Relaxed surfaces of ScHfSn (P4/nmm)

Miller indices refer to the conventional cell with roughly a = 4.2 Å, c = 7.8 Å. A slab's termination, or an adsorbate's site, needn't be the most stable one. Unless it was free, the lattice is the bulk crystal's, which may come from another functional.

A (001) slab (4 Hf, 4 Sc and 4 Sn atoms), relaxed in r2SCAN:
12
Lattice="4.2339 0 0 0 4.2339 0 0 0 27.9974" pbc="T T F"
Sc 1.058 1.058 7.61
Sn 3.175 3.175 7.821
Hf 3.175 1.058 10.083
Hf 1.058 3.175 10.083
Sn 1.058 1.058 12.296
Sc 3.175 3.175 12.692
Sc 1.058 1.058 15.305
Sn 3.175 3.175 15.701
Hf 3.175 1.058 17.915
Hf 1.058 3.175 17.915
Sn 1.058 1.058 20.176
Sc 3.175 3.175 20.387
